Crystal record: Cs4SnTe2S2 (Cmm2)

This crystal was modelled from Cs4SnS4 (P-43m; itself a randomly generated crystal) by replacing 50% of the S by Te in an ordered pattern.

How was it computed?
Structure relaxed by PBEsol in the program VASP. Also run on that structure: the hybrid HSE06 (VASP) and r2SCAN (VASP). Relaxed separately: the machine-learned potential PET-OMAD-S.

Computing times, on virtual CPUs of a shared server
Method | k-points | Work | Runs | Total CPU time
PBEsol (VASP) | 4×4×4 | 5 cells of 9 atoms, relaxed | 60 | 80 min
r2SCAN (VASP) | 4×4×4 | 5 cells of 9 atoms, fixed geometry | 12 | 32 min
HSE06 (VASP) | 2×2×2 | 5 cells of 9 atoms, fixed geometry | 5 | 22 min
PET-OMAD-S | n/a | 5 cells of 9 atoms, relaxed, some with phonons and elastic constants | 186 | 2.3 min
This crystal was computed as one of a series. A total includes any relaxation, mostly from another method's geometry, and further runs for band edges, spin states, other properties or references, whose cells and meshes can differ.

A machine-learned potential finds that this structure, once disturbed, distorts and gains at least 10 meV per atom. Spin-orbit coupling is left out of the properties listed below, though the crystal holds Te. The formation energy's elemental references include the S8 molecule.

What does the calculation predict?
Property | Method and value
Band gap (eV) | PBEsol gives 1.54, HSE06 gives 2.46, r2SCAN gives 1.99
Formation energy (eV/atom) | PBEsol gives −0.895, PET-OMAD-S gives −0.905
Volume per atom (Å³) | PBEsol gives 42.90, PET-OMAD-S gives 42.82
Harmonic-mean electron mass (m_e) | PBEsol gives 0.528

In PBEsol the gap is direct; the valence edge is mainly Te p.

What is known of its stability?
At 0 K, PET-OMAD-S finds a vibration that is very soft or unstable.

Where are the atoms?
The crystal is orthorhombic, Cmm2 (No. 35), with a = 9.910 Å, b = 10.678 Å, c = 7.297 Å. Its sites are Te 4e (0, 0.2905, 0.296); S 4d (0.299, 0, 0.708); Sn 2b (0, 1/2, 0.524); Cs 4d (0.215, 0, 0.202), 4e (0, 0.2114, 0.783).